Relaxed structures from a DFT study of a vacancy of O next to a vacancy of O in HfZrO4 (Pc)

They can include metastable forms and reference structures, such as a clean host or a free molecule. Learned potentials proposed many of the starting structures, and made any amorphous part.

A periodic cell (Hf24O94Zr24, charge +2), relaxed in DD-r2SCAN (20.5% exact exchange):
142
Lattice="-5.2573 -10.0683 5.0593 -5.2122 5.0342 -10.1186 5.2723 -5.0342 -10.1186" pbc="T T T"
Zr -0.091 -1.176 -17.705
O -1.356 -4.88 -16.428
O -1.334 0.188 -16.443
O -0.682 -2.198 -15.901
Hf 0.222 -3.863 -15.165
Hf -2.384 -1.162 -15.187
Hf -2.416 -6.192 -15.146
O -3.77 -5.191 -13.864
O -1.157 -4.849 -13.908
O -3.777 -0.156 -13.94
O -1.167 0.19 -13.92
O -4.489 -7.871 -13.402
O -1.862 -7.216 -13.392
O 0.732 -2.871 -13.365
O -4.518 -2.845 -13.374
O -1.916 -2.159 -13.366
Zr -2.729 -8.9 -12.649
Zr -5.329 -6.223 -12.611
Zr -0.118 -6.199 -12.647
Zr 2.506 -3.851 -12.624
Zr -2.777 -3.825 -12.593
Zr -0.134 -1.185 -12.647
Zr -2.724 1.211 -12.631
O -3.984 -10.26 -11.382
O -1.383 -9.877 -11.367
O 1.245 -5.227 -11.367
O 3.875 -4.878 -11.367
O -1.395 -4.839 -11.357
O -4.023 -0.158 -11.403
O -1.388 0.172 -11.375
O -3.981 -5.22 -11.303
O -3.31 -7.883 -10.852
O -0.787 -2.238 -10.859
O -5.919 -7.201 -10.84
O -0.691 -7.2 -10.837
O 1.907 -2.846 -10.827
O -3.62 -2.736 -10.829
O -3.339 2.183 -10.824
Hf -2.416 -11.25 -10.117
Hf -5.027 -8.908 -10.121
Hf 0.154 -8.863 -10.09
Hf -2.411 -6.224 -10.107
Hf 2.811 -6.206 -10.11
Hf 0.19 -3.871 -10.104
Hf -2.44 -1.174 -10.12
Hf -5.056 1.144 -10.088
Hf -5.042 -4.018 -9.891
O -3.802 -10.277 -8.864
O 1.441 -5.219 -8.858
O 4.073 -4.854 -8.865
O -3.829 -0.214 -8.861
O -1.202 0.187 -8.864
O -1.189 -9.891 -8.833
O -3.81 -5.241 -8.809
O -1.188 -4.852 -8.835
O -6.854 -2.455 -8.784
O -6.478 0.137 -8.83
O -1.875 -12.259 -8.316
O -4.518 -7.94 -8.321
O 0.714 -7.886 -8.292
O -7.139 -7.164 -8.291
O -1.902 -7.214 -8.308
O 3.346 -7.196 -8.315
O 0.716 -2.864 -8.312
O -1.905 -2.167 -8.333
O -4.539 2.143 -8.319
O -4.474 -2.912 -8.213
Zr -2.766 -8.906 -7.578
Zr -5.345 -6.252 -7.557
Zr -0.136 -6.209 -7.564
Zr 2.495 -3.853 -7.589
Zr -7.943 -3.836 -7.583
Zr -5.353 -1.18 -7.575
Zr -0.131 -1.162 -7.592
Zr -2.751 1.182 -7.58
Zr -0.155 -11.246 -7.548
Zr 2.485 -8.841 -7.532
Zr -2.707 -3.838 -7.519
O -6.612 -4.87 -6.362
O -4.023 -10.27 -6.313
O 1.225 -10.251 -6.272
O -1.398 -9.885 -6.274
O -9.24 -5.213 -6.328
O -3.983 -5.217 -6.269
O 1.255 -5.213 -6.32
O -1.367 -4.857 -6.28
O -4.004 -0.197 -6.317
O -1.368 0.201 -6.314
O -6.001 -2.236 -5.871
O -0.727 -12.28 -5.788
O -3.329 -7.883 -5.772
O 1.91 -7.877 -5.754
O -8.573 -2.821 -5.825
O 1.943 -2.846 -5.776
O -0.706 -2.178 -5.806
O -3.324 2.177 -5.776
O -5.977 -7.245 -5.743
O -0.699 -7.207 -5.739
O -3.311 -2.835 -5.731
Hf 0.195 -13.939 -5.063
Hf -5.062 -8.908 -5.058
Hf -7.671 -6.211 -5.066
Hf -5.041 -3.861 -5.054
Hf 0.21 -3.823 -5.091
Hf -2.442 -11.252 -5.032
Hf 0.171 -8.896 -5.03
Hf -2.442 -6.216 -5.032
Hf -2.413 -1.154 -5.042
O -3.826 -10.258 -3.8
O -9.055 -5.214 -3.806
O -3.792 -5.217 -3.751
O -6.424 -4.855 -3.816
O -1.179 -4.787 -3.788
O -3.791 -0.171 -3.793
O -1.12 0.186 -3.792
O -1.186 -9.891 -3.733
O -4.524 -7.899 -3.274
O 0.734 -2.833 -3.292
O -1.906 -12.222 -3.229
O -7.174 -7.188 -3.232
O -1.854 -7.197 -3.216
O -4.517 -2.863 -3.245
O -1.917 -2.159 -3.246
Zr -0.071 -6.12 -2.678
Zr -2.774 -8.882 -2.538
Zr -5.391 -6.219 -2.523
Zr -2.773 -3.843 -2.491
Zr -0.141 -1.195 -2.512
O -3.992 -10.24 -1.258
O -4.08 -5.176 -1.221
O -1.387 -5.182 -1.221
O -1.363 -9.719 -1.084
O -3.317 -7.813 -0.819
O -0.769 -2.284 -0.774
O -5.945 -7.216 -0.715
O -3.332 -2.88 -0.684
Hf -2.413 -11.239 0.028
Hf -5.031 -8.882 -0.005
Hf -2.646 -6.155 0.083
O -3.718 -10.17 1.258
O -3.86 -5.176 1.327
O -4.418 -7.777 1.717

A periodic cell (Hf24O94Zr24, charge +1, net moment 1 μB), relaxed in DD-r2SCAN (20.5% exact exchange):
142
Lattice="-5.2573 -10.0683 5.0593 -5.2122 5.0342 -10.1186 5.2723 -5.0342 -10.1186" pbc="T T T"
Zr -0.107 -1.176 -17.699
O -1.345 -4.839 -16.442
O -1.361 0.185 -16.433
O -0.666 -2.174 -15.872
Hf -2.406 -6.208 -15.165
Hf 0.226 -3.846 -15.151
Hf -2.403 -1.17 -15.168
O -3.784 -5.226 -13.905
O -1.164 -4.847 -13.912
O -3.777 -0.186 -13.904
O -1.16 0.194 -13.91
O -4.513 -7.912 -13.374
O -1.889 -7.199 -13.372
O 0.73 -2.866 -13.354
O -4.512 -2.887 -13.341
O -1.897 -2.16 -13.349
Zr -5.369 -6.238 -12.654
Zr -2.739 -8.894 -12.646
Zr -0.116 -6.226 -12.637
Zr -2.732 -3.858 -12.633
Zr 2.503 -3.852 -12.633
Zr -0.121 -1.171 -12.633
Zr -2.725 1.193 -12.64
O -3.986 -10.251 -11.374
O -1.359 -9.881 -11.381
O -3.993 -5.248 -11.362
O 1.253 -5.223 -11.366
O -1.375 -4.848 -11.358
O 3.877 -4.848 -11.375
O -3.978 -0.183 -11.365
O -1.361 0.2 -11.37
O -3.3 -7.881 -10.828
O -5.935 -7.216 -10.832
O -0.694 -7.212 -10.815
O -3.333 -2.872 -10.784
O 1.926 -2.849 -10.824
O -5.903 -2.177 -10.8
O -0.703 -2.179 -10.811
O -3.301 2.175 -10.813
Hf -5.076 -3.914 -10.187
Hf -2.414 -11.234 -10.118
Hf -5.033 -8.89 -10.112
Hf 0.206 -8.909 -10.139
Hf -2.414 -6.203 -10.091
Hf 2.819 -6.206 -10.115
Hf 0.198 -3.869 -10.11
Hf -2.437 -1.174 -10.117
Hf -5.047 1.178 -10.119
O -3.802 -10.248 -8.855
O -1.181 -9.875 -8.863
O -6.398 -4.825 -8.857
O 4.06 -4.844 -8.857
O -6.456 0.216 -8.856
O -1.208 0.185 -8.858
O 1.444 -5.222 -8.848
O -3.805 -5.106 -8.795
O -1.159 -4.859 -8.838
O -3.856 -0.233 -8.841
O -1.899 -12.233 -8.312
O -4.512 -7.861 -8.332
O 0.709 -7.914 -8.319
O -7.151 -7.167 -8.282
O -1.911 -7.184 -8.296
O 3.328 -7.186 -8.298
O 0.685 -2.873 -8.296
O -7.055 -2.189 -8.33
O -2.009 -2.142 -8.288
O -4.538 2.144 -8.296
Zr -0.139 -11.242 -7.586
Zr -2.761 -8.886 -7.593
Zr 2.467 -8.875 -7.593
Zr -5.341 -6.156 -7.57
Zr -0.127 -6.231 -7.579
Zr -7.995 -3.85 -7.585
Zr 2.478 -3.859 -7.579
Zr -0.158 -1.179 -7.587
Zr -5.421 -1.085 -7.56
Zr -2.765 1.176 -7.578
Zr -2.694 -3.87 -7.496
O 1.245 -10.258 -6.317
O -4.004 -10.239 -6.315
O -1.385 -9.878 -6.316
O -9.236 -5.219 -6.319
O 1.215 -5.213 -6.304
O -1.439 -4.911 -6.287
O -6.616 -4.841 -6.315
O -4.002 -0.185 -6.295
O -1.386 0.179 -6.31
O -0.703 -12.25 -5.767
O -3.348 -7.85 -5.799
O 1.923 -7.887 -5.765
O -5.912 -7.178 -5.751
O -0.682 -7.241 -5.753
O -8.558 -2.851 -5.773
O -3.334 -2.874 -5.753
O -5.945 -2.162 -5.797
O -0.735 -2.225 -5.803
O -3.316 2.182 -5.764
O 1.917 -2.855 -5.75
Hf 0.185 -13.938 -5.06
Hf -2.439 -11.237 -5.06
Hf -5.071 -8.893 -5.057
Hf -7.675 -6.201 -5.056
Hf -5.081 -3.859 -5.107
Hf 0.197 -8.918 -5.044
Hf -2.397 -6.271 -4.996
Hf 0.191 -3.862 -5.032
Hf -2.437 -1.167 -5.046
O -3.831 -5.222 -3.898
O -3.836 -10.259 -3.804
O -1.204 -9.889 -3.795
O -9.066 -5.229 -3.798
O -1.182 -4.861 -3.782
O -6.452 -4.847 -3.802
O -3.809 -0.183 -3.785
O -1.187 0.181 -3.798
O -4.536 -7.908 -3.252
O -1.909 -2.172 -3.257
O -1.936 -12.231 -3.244
O -7.171 -7.204 -3.246
O -1.915 -7.208 -3.204
O -4.538 -2.875 -3.238
O 0.705 -2.867 -3.247
Zr -2.781 -3.86 -2.553
Zr -2.793 -8.914 -2.521
Zr -5.403 -6.211 -2.549
Zr -0.125 -6.211 -2.506
Zr -0.146 -1.174 -2.52
O -4.031 -10.268 -1.259
O -1.395 -9.884 -1.255
O -4.008 -5.233 -1.299
O -1.393 -4.851 -1.255
O -3.324 -7.901 -0.703
O -5.952 -7.212 -0.718
O -3.333 -2.862 -0.716
O -0.712 -2.174 -0.704
Hf -2.451 -11.255 0.021
Hf -5.069 -8.891 0.004
Hf -2.444 -6.206 -0.011
O -3.833 -5.234 1.246
O -3.823 -10.246 1.262
O -4.533 -7.893 1.81

A periodic cell (Hf24O94Zr24), relaxed in DD-r2SCAN (20.5% exact exchange):
142
Lattice="-5.2573 -10.0683 5.0593 -5.2122 5.0342 -10.1186 5.2723 -5.0342 -10.1186" pbc="T T T"
Zr -0.105 -1.186 -17.706
O -1.351 -4.858 -16.434
O -1.348 0.17 -16.438
O -0.67 -2.189 -15.884
Hf -2.401 -6.198 -15.153
Hf 0.222 -3.869 -15.172
Hf -2.403 -1.172 -15.174
O -3.78 -5.22 -13.873
O -1.157 -4.851 -13.911
O -3.787 -0.184 -13.916
O -1.164 0.195 -13.918
O -4.52 -7.905 -13.361
O 0.727 -2.874 -13.361
O -1.894 -2.161 -13.359
O -1.893 -7.191 -13.349
O -4.512 -2.873 -13.347
Zr -2.739 -8.895 -12.655
Zr -5.358 -6.229 -12.613
Zr -0.116 -6.222 -12.635
Zr 2.505 -3.852 -12.642
Zr -2.733 -3.842 -12.619
Zr -0.114 -1.174 -12.644
Zr -2.74 1.182 -12.645
O -3.979 -10.267 -11.381
O -1.358 -9.875 -11.387
O 1.254 -5.216 -11.373
O -1.368 -4.848 -11.37
O 3.871 -4.845 -11.371
O -3.984 -0.178 -11.379
O -1.362 0.196 -11.378
O -3.986 -5.243 -11.286
O -5.945 -7.252 -10.858
O -3.303 -7.893 -10.839
O -0.684 -7.202 -10.798
O -3.31 -2.853 -10.811
O 1.933 -2.849 -10.822
O -5.924 -2.162 -10.822
O -0.686 -2.18 -10.831
O -3.313 2.185 -10.829
Hf -2.413 -11.24 -10.122
Hf -5.027 -8.91 -10.13
Hf 0.206 -8.898 -10.121
Hf -2.436 -6.197 -10.105
Hf 2.817 -6.205 -10.117
Hf -5.041 -3.873 -10.092
Hf 0.201 -3.862 -10.115
Hf -2.413 -1.162 -10.117
Hf -5.043 1.168 -10.114
O -3.802 -10.259 -8.859
O -1.186 -9.869 -8.856
O 1.431 -5.222 -8.857
O -1.202 -4.846 -8.861
O 4.055 -4.849 -8.854
O -3.809 -0.2 -8.858
O -6.425 0.178 -8.853
O -1.185 0.201 -8.856
O -4.505 -7.891 -8.351
O -1.911 -12.223 -8.305
O 0.706 -7.912 -8.3
O -7.149 -7.165 -8.289
O -1.939 -7.166 -8.278
O 3.328 -7.201 -8.307
O -4.549 -2.93 -8.28
O 0.71 -2.875 -8.301
O -7.127 -2.196 -8.342
O -1.91 -2.139 -8.311
O -4.535 2.149 -8.301
Zr -0.142 -11.236 -7.576
Zr -2.757 -8.889 -7.58
Zr 2.485 -8.893 -7.575
Zr -5.362 -6.212 -7.623
Zr -0.136 -6.213 -7.585
Zr -2.739 -3.869 -7.623
Zr 2.487 -3.857 -7.577
Zr -8.019 -3.826 -7.561
Zr -5.372 -1.189 -7.583
Zr -0.136 -1.173 -7.581
Zr -2.755 1.179 -7.583
O -3.971 -5.224 -6.391
O -6.609 -4.848 -6.394
O -4.002 -10.251 -6.316
O 1.238 -10.261 -6.294
O -1.382 -9.876 -6.296
O -9.251 -5.216 -6.313
O 1.246 -5.235 -6.317
O -1.361 -4.849 -6.316
O -4.003 -0.192 -6.316
O -1.38 0.192 -6.312
O -0.705 -12.249 -5.764
O -3.322 -7.888 -5.767
O 1.924 -7.898 -5.752
O -0.691 -7.222 -5.762
O -3.323 -2.853 -5.751
O 1.928 -2.873 -5.758
O -5.956 -2.187 -5.773
O -0.693 -2.177 -5.764
O -3.318 2.176 -5.761
O -5.944 -7.205 -5.718
O -8.565 -2.853 -5.736
Hf 0.177 -13.935 -5.05
Hf -7.666 -6.201 -5.077
Hf -2.424 -6.205 -5.074
Hf -5.037 -3.869 -5.099
Hf 0.188 -3.869 -5.062
Hf -2.429 -1.178 -5.056
Hf -2.435 -11.238 -5.044
Hf -5.054 -8.887 -5.049
Hf 0.188 -8.9 -5.033
O -3.815 -10.251 -3.791
O -1.19 -9.884 -3.756
O -9.066 -5.225 -3.803
O -3.824 -5.227 -3.834
O -6.443 -4.837 -3.836
O -1.199 -4.845 -3.799
O -3.806 -0.186 -3.795
O -1.171 0.182 -3.793
O -4.553 -2.881 -3.256
O 0.705 -2.86 -3.254
O -1.922 -12.226 -3.238
O -4.542 -7.912 -3.229
O -7.18 -7.18 -3.234
O -1.925 -7.196 -3.249
O -1.922 -2.158 -3.236
Zr -2.771 -8.885 -2.505
Zr -5.398 -6.208 -2.544
Zr -0.154 -6.211 -2.519
Zr -2.779 -3.858 -2.542
Zr -0.145 -1.182 -2.516
O -4.015 -10.256 -1.251
O -4.016 -5.22 -1.273
O -1.397 -4.831 -1.259
O -1.391 -9.856 -1.163
O -3.341 -7.876 -0.711
O -5.955 -7.209 -0.711
O -3.343 -2.85 -0.718
O -0.715 -2.175 -0.702
Hf -2.432 -11.252 0.021
Hf -5.062 -8.89 0.003
Hf -2.443 -6.198 -0.007
O -3.769 -10.215 1.261
O -3.831 -5.221 1.265
O -4.573 -7.889 1.818

A periodic cell (Hf24O94Zr24, charge -2), relaxed in DD-r2SCAN (20.5% exact exchange):
142
Lattice="-5.2573 -10.0683 5.0593 -5.2122 5.0342 -10.1186 5.2723 -5.0342 -10.1186" pbc="T T T"
Zr -0.107 -1.171 -17.683
O -1.353 -4.857 -16.437
O -1.358 0.2 -16.432
O -0.653 -2.174 -15.868
Hf 0.21 -3.87 -15.156
Hf -2.401 -1.177 -15.186
Hf -2.364 -6.214 -15.134
O -3.779 -5.238 -13.908
O -1.151 -4.823 -13.905
O -3.735 -0.171 -13.928
O -1.145 0.193 -13.922
O -4.497 -2.891 -13.376
O 0.746 -2.828 -13.409
O -1.893 -2.151 -13.361
O -4.521 -7.914 -13.349
O -1.864 -7.197 -13.324
Zr -2.715 -3.875 -12.66
Zr -0.113 -1.172 -12.661
Zr -2.732 1.185 -12.659
Zr -2.721 -8.872 -12.643
Zr -5.356 -6.213 -12.644
Zr 2.472 -3.901 -12.576
Zr 0.058 -6.199 -12.493
O -3.991 -10.242 -11.36
O -1.367 -9.869 -11.358
O -3.981 -5.219 -11.379
O -1.358 -4.853 -11.352
O -3.976 -0.198 -11.387
O -1.371 0.208 -11.378
O 3.852 -4.894 -11.344
O -3.279 -7.879 -10.813
O -5.905 -7.198 -10.811
O -3.3 -2.858 -10.833
O 1.93 -2.889 -10.789
O -5.94 -2.199 -10.823
O -0.688 -2.158 -10.848
O -3.374 2.203 -10.844
O -0.6 -7.169 -10.704
Hf 0.167 -3.863 -10.162
Hf -2.418 -11.243 -10.097
Hf -5.03 -8.887 -10.11
Hf 2.757 -6.299 -10.099
Hf -2.419 -6.19 -10.108
Hf -5.045 -3.862 -10.125
Hf -2.418 -1.168 -10.131
Hf -5.052 1.12 -10.141
Hf 0.204 -8.894 -10.024
O -3.813 -5.225 -8.86
O 1.387 -5.245 -8.938
O -6.423 -4.842 -8.854
O -3.812 -0.184 -8.868
O -6.418 0.157 -8.853
O -1.19 0.189 -8.87
O -3.793 -10.226 -8.847
O -1.199 -9.881 -8.822
O 4.051 -4.86 -8.85
O -1.213 -4.832 -8.847
O -4.549 2.181 -8.365
O -1.925 -12.233 -8.289
O -4.536 -7.899 -8.287
O -7.141 -7.193 -8.313
O -1.937 -7.187 -8.296
O -4.533 -2.869 -8.33
O 0.725 -2.871 -8.307
O -7.16 -2.174 -8.301
O -1.912 -2.153 -8.33
O 0.658 -7.941 -8.204
O 3.332 -7.173 -8.238
Zr -0.154 -11.271 -7.567
Zr -2.759 -8.878 -7.553
Zr 2.468 -8.905 -7.639
Zr -5.381 -6.197 -7.575
Zr -0.177 -6.207 -7.573
Zr -8.003 -3.852 -7.565
Zr 2.464 -3.874 -7.617
Zr -2.764 -3.848 -7.594
Zr -5.385 -1.198 -7.56
Zr -0.13 -1.181 -7.605
Zr -2.767 1.197 -7.598
O -4.007 -10.262 -6.303
O 1.236 -10.268 -6.301
O -1.392 -9.9 -6.298
O -9.287 -5.249 -6.303
O -4.006 -5.204 -6.318
O 1.224 -5.217 -6.341
O -6.643 -4.865 -6.306
O -1.402 -4.837 -6.32
O -4.009 -0.171 -6.316
O -1.377 0.214 -6.331
O 1.93 -7.89 -5.757
O -5.968 -7.224 -5.769
O -0.718 -7.233 -5.78
O 1.94 -2.857 -5.782
O -3.34 -2.821 -5.817
O -5.94 -2.205 -5.761
O -0.687 -2.181 -5.849
O -3.321 2.199 -5.806
O -0.716 -12.274 -5.748
O -3.331 -7.879 -5.741
O -8.564 -2.868 -5.737
Hf 0.2 -8.898 -5.071
Hf 0.171 -3.855 -5.053
Hf -2.415 -1.166 -5.09
Hf 0.173 -13.953 -5.043
Hf -2.437 -11.25 -5.043
Hf -5.056 -8.884 -5.046
Hf -7.688 -6.206 -5.046
Hf -2.438 -6.166 -4.999
Hf -5.003 -3.872 -4.993
O -1.081 -4.965 -3.858
O -3.813 -10.255 -3.795
O -1.189 -9.897 -3.798
O -3.86 -5.286 -3.795
O -9.063 -5.219 -3.79
O -6.452 -4.84 -3.79
O -3.788 -0.2 -3.767
O -1.189 0.181 -3.806
O -1.791 -2.242 -3.467
O 0.734 -2.857 -3.272
O -1.921 -12.238 -3.233
O -4.568 -7.923 -3.215
O -7.159 -7.19 -3.248
O -1.92 -7.232 -3.239
O -4.5 -2.904 -3.213
Zr -0.182 -1.176 -2.567
Zr -2.78 -8.889 -2.518
Zr -5.352 -6.158 -2.515
Zr -0.147 -6.229 -2.542
Zr -2.763 -3.492 -2.167
O -1.403 -9.885 -1.255
O -1.369 -4.897 -1.271
O -4.021 -10.249 -1.249
O -4.013 -5.101 -1.232
O -0.952 -2.369 -0.896
O -3.352 -7.854 -0.714
O -5.939 -7.184 -0.675
Hf -2.452 -11.247 0
Hf -5.073 -8.883 0.006
Hf -2.454 -6.17 -0.008
O -3.827 -10.259 1.263
O -3.887 -5.317 1.296
O -4.578 -7.947 1.848

A periodic cell (Hf24O94Zr24, charge +4), relaxed in r2SCAN:
142
Lattice="-5.2808 -10.1022 5.078 -5.2348 5.0511 -10.1561 5.2962 -5.0511 -10.1561" pbc="T T T"
Zr -0.089 -1.196 -17.81
O -1.324 0.16 -16.486
O -1.369 -4.884 -16.446
O -0.553 -2.233 -16.004
O -3.255 -2.832 -15.921
Hf -2.424 -6.249 -15.202
Hf 0.108 -3.931 -15.173
Hf -2.343 -1.175 -15.216
O 1.76 -2.753 -14.302
O -3.744 -0.212 -13.962
O -3.781 -5.234 -13.932
O -1.159 -4.904 -13.918
O -1.149 0.185 -13.935
O -4.524 -7.919 -13.469
O -1.565 -2.327 -13.514
O -1.904 -7.259 -13.421
O -4.447 -2.835 -13.415
Zr -2.76 -8.932 -12.689
Zr -5.389 -6.238 -12.696
Zr 2.476 -4.052 -12.682
Zr -2.741 -3.889 -12.671
Zr -2.761 1.203 -12.686
Zr -0.144 -6.33 -12.649
Zr -0.117 -1.074 -12.581
O -3.966 -10.383 -11.373
O -1.366 -9.887 -11.38
O -4.015 -5.257 -11.404
O 1.265 -5.224 -11.412
O -1.383 -4.894 -11.392
O 3.865 -4.908 -11.414
O -4.014 -0.188 -11.396
O -1.362 0.157 -11.428
O 1.776 -2.696 -11.282
O -3.345 -7.943 -10.877
O -5.989 -7.268 -10.894
O -3.339 -2.868 -10.895
O -5.994 -2.224 -10.883
O -0.732 -2.223 -10.902
O -3.317 2.179 -10.854
O -0.695 -7.269 -10.833
Hf -5.079 -3.891 -10.155
Hf 0.164 -3.898 -10.151
Hf -2.444 -1.224 -10.162
Hf -2.511 -11.178 -10.12
Hf 0.207 -8.956 -10.104
Hf -5.072 -8.895 -10.127
Hf 2.84 -6.266 -10.138
Hf -2.448 -6.245 -10.141
Hf -5.06 1.163 -10.133
O -3.817 -5.239 -8.877
O 1.454 -5.242 -8.902
O -6.475 -4.853 -8.891
O -1.182 -4.879 -8.884
O 4.077 -4.875 -8.902
O -3.793 -0.233 -8.878
O -1.167 0.162 -8.917
O -3.811 -10.245 -8.78
O -1.196 -10.24 -8.844
O -6.405 0.175 -8.844
O 0.775 -2.854 -8.455
O -1.888 -7.279 -8.37
O 3.375 -7.23 -8.351
O -4.559 -2.869 -8.363
O -1.889 -2.191 -8.358
O 0.701 -7.973 -8.295
O -4.557 -7.896 -8.338
O -7.196 -7.212 -8.349
O -7.194 -2.166 -8.311
O -4.473 2.161 -8.299
Zr -2.667 1.096 -7.756
Zr 2.541 -8.895 -7.582
Zr -5.416 -6.205 -7.61
Zr -0.118 -6.232 -7.604
Zr -8.068 -3.874 -7.632
Zr -2.78 -3.864 -7.615
Zr 2.519 -3.884 -7.614
Zr -5.392 -1.199 -7.574
Zr -0.1 -1.217 -7.609
Zr 0.049 -11.246 -7.466
Zr -2.775 -8.859 -7.522
O -1.407 0.144 -6.37
O -4.037 -10.204 -6.256
O 1.275 -10.224 -6.259
O -1.373 -9.922 -6.317
O -9.317 -5.222 -6.33
O -4.033 -5.207 -6.317
O 1.263 -5.241 -6.342
O -6.697 -4.825 -6.331
O -1.388 -4.847 -6.331
O -3.989 0.084 -6.305
O -0.859 -12.393 -5.966
O -8.717 -2.764 -5.889
O -3.344 -7.858 -5.766
O -5.985 -7.222 -5.799
O -0.704 -7.23 -5.793
O -3.403 -2.772 -5.846
O 1.903 -2.842 -5.844
O -5.979 -2.179 -5.761
O -0.72 -2.205 -5.778
Hf 0.156 -13.982 -5.083
Hf -2.475 -11.263 -5.093
Hf -7.726 -6.221 -5.084
Hf -2.43 -6.183 -5.052
Hf -5.091 -3.884 -5.066
Hf 0.204 -3.893 -5.081
Hf -2.445 -1.184 -5.076
Hf -5.071 -8.852 -5.021
Hf 0.2 -8.86 -5.02
O -3.809 -10.269 -3.782
O -1.18 -9.925 -3.814
O -3.834 -5.252 -3.781
O -9.106 -5.231 -3.807
O -6.472 -4.881 -3.799
O -1.186 -4.853 -3.791
O -3.937 -0.252 -3.764
O -1.255 0.224 -3.813
O -1.911 -12.321 -3.374
O -7.197 -7.235 -3.285
O -1.903 -7.236 -3.276
O 0.702 -2.891 -3.269
O -1.956 -2.155 -3.254
O -4.587 -7.921 -3.21
O -4.57 -2.927 -3.249
Zr -2.777 -8.908 -2.513
Zr -5.448 -6.214 -2.51
Zr -0.154 -6.224 -2.512
Zr -2.787 -3.88 -2.51
Zr -0.152 -1.206 -2.54
O -1.425 -9.932 -1.256
O -4.053 -10.291 -1.249
O -4.072 -5.272 -1.205
O -1.418 -4.869 -1.225
O -3.443 -7.877 -0.7
O -6.344 -7.381 -0.713
O -3.394 -2.877 -0.696
O -0.718 -2.214 -0.707
Hf -2.484 -11.276 0.001
Hf -5.133 -8.934 -0.031
Hf -2.455 -6.235 0.026
O -3.896 -10.276 1.264
O -3.792 -5.218 1.32
O -4.724 -7.896 1.76

A periodic cell (Hf24O94Zr24, charge +2), relaxed in r2SCAN:
142
Lattice="-5.2808 -10.1022 5.078 -5.2348 5.0511 -10.1561 5.2962 -5.0511 -10.1561" pbc="T T T"
Zr -0.089 -1.179 -17.775
O -1.365 -4.896 -16.488
O -1.341 0.191 -16.502
O -0.684 -2.208 -15.959
Hf -2.425 -6.213 -15.206
Hf 0.225 -3.876 -15.225
Hf -2.391 -1.166 -15.248
O -1.158 -4.861 -13.961
O -3.788 -0.159 -13.993
O -1.168 0.192 -13.973
O -3.782 -5.212 -13.918
O -4.514 -7.904 -13.45
O -1.876 -7.236 -13.438
O -4.542 -2.86 -13.418
O 0.73 -2.884 -13.415
O -1.927 -2.164 -13.417
Zr -2.739 -8.931 -12.7
Zr -5.351 -6.248 -12.662
Zr -0.116 -6.219 -12.699
Zr 2.519 -3.864 -12.675
Zr -0.132 -1.188 -12.697
Zr -2.733 1.215 -12.682
Zr -2.784 -3.84 -12.647
O -4.004 -10.296 -11.421
O -1.392 -9.909 -11.407
O 1.249 -5.247 -11.406
O -1.4 -4.854 -11.398
O 3.889 -4.893 -11.407
O -4.041 -0.164 -11.443
O -1.395 0.175 -11.415
O -3.994 -5.245 -11.347
O -3.322 -7.911 -10.887
O -5.942 -7.225 -10.876
O -0.691 -7.228 -10.876
O 1.916 -2.854 -10.864
O -3.626 -2.751 -10.862
O -0.788 -2.246 -10.895
O -3.351 2.191 -10.863
Hf -2.425 -11.288 -10.157
Hf -5.048 -8.937 -10.161
Hf 2.825 -6.226 -10.15
Hf -2.448 -1.178 -10.161
Hf 0.157 -8.895 -10.129
Hf -2.415 -6.248 -10.15
Hf 0.192 -3.885 -10.145
Hf -5.075 1.149 -10.13
Hf -5.049 -4.041 -9.942
O -3.815 -10.315 -8.897
O -1.189 -9.921 -8.865
O 1.451 -5.239 -8.892
O -1.19 -4.866 -8.87
O 4.096 -4.867 -8.899
O -3.841 -0.218 -8.894
O -6.5 0.148 -8.866
O -1.202 0.19 -8.898
O -3.825 -5.268 -8.844
O -6.907 -2.443 -8.791
O -1.919 -2.171 -8.363
O -4.562 2.149 -8.352
O -1.892 -12.295 -8.345
O -4.544 -7.973 -8.349
O 0.712 -7.915 -8.323
O -7.174 -7.184 -8.323
O -1.915 -7.236 -8.339
O 3.355 -7.215 -8.345
O 0.714 -2.876 -8.343
O -4.507 -2.928 -8.249
Zr -0.156 -11.285 -7.576
Zr -2.778 -8.936 -7.609
Zr 2.497 -8.87 -7.562
Zr -5.368 -6.275 -7.586
Zr -0.136 -6.229 -7.596
Zr 2.506 -3.867 -7.62
Zr -7.98 -3.847 -7.614
Zr -2.72 -3.85 -7.552
Zr -5.379 -1.183 -7.606
Zr -0.129 -1.165 -7.623
Zr -2.762 1.186 -7.612
O -6.644 -4.886 -6.385
O -4.043 -10.306 -6.333
O 1.226 -10.286 -6.292
O -1.408 -9.917 -6.292
O -9.285 -5.235 -6.348
O -4.003 -5.235 -6.29
O 1.258 -5.232 -6.342
O -1.376 -4.873 -6.304
O -4.024 -0.197 -6.337
O -1.377 0.203 -6.335
O -6.021 -2.241 -5.881
O -0.73 -12.323 -5.803
O -3.344 -7.906 -5.791
O 1.919 -7.903 -5.771
O -6.002 -7.271 -5.759
O -0.7 -7.233 -5.758
O 1.953 -2.854 -5.795
O -8.607 -2.831 -5.836
O -3.324 -2.843 -5.754
O -0.707 -2.185 -5.824
O -3.338 2.187 -5.795
Hf 0.198 -13.987 -5.086
Hf -2.453 -11.29 -5.052
Hf -5.081 -8.938 -5.079
Hf -7.703 -6.232 -5.089
Hf -2.451 -6.236 -5.055
Hf -5.061 -3.873 -5.077
Hf 0.213 -3.835 -5.114
Hf -2.423 -1.157 -5.065
Hf 0.171 -8.926 -5.049
O -3.837 -10.294 -3.813
O -9.091 -5.235 -3.82
O -3.804 -5.238 -3.765
O -6.448 -4.867 -3.831
O -1.182 -4.798 -3.806
O -3.804 -0.174 -3.808
O -1.123 0.189 -3.807
O -1.186 -9.922 -3.745
O -4.547 -7.929 -3.283
O -4.54 -2.875 -3.259
O 0.732 -2.847 -3.304
O -1.931 -2.163 -3.259
O -1.919 -12.26 -3.239
O -7.209 -7.21 -3.244
O -1.867 -7.218 -3.23
Zr -0.071 -6.139 -2.691
Zr -2.784 -8.909 -2.547
Zr -5.414 -6.239 -2.535
Zr -2.784 -3.855 -2.503
Zr -0.14 -1.198 -2.525
O -4.011 -10.274 -1.26
O -4.101 -5.194 -1.224
O -1.393 -5.196 -1.228
O -1.367 -9.747 -1.08
O -3.327 -7.837 -0.813
O -0.772 -2.294 -0.775
O -5.971 -7.242 -0.714
O -3.345 -2.889 -0.684
Hf -2.422 -11.275 0.025
Hf -5.053 -8.912 -0.006
Hf -2.652 -6.169 0.08
O -3.731 -10.209 1.262
O -3.873 -5.198 1.333
O -4.459 -7.818 1.734
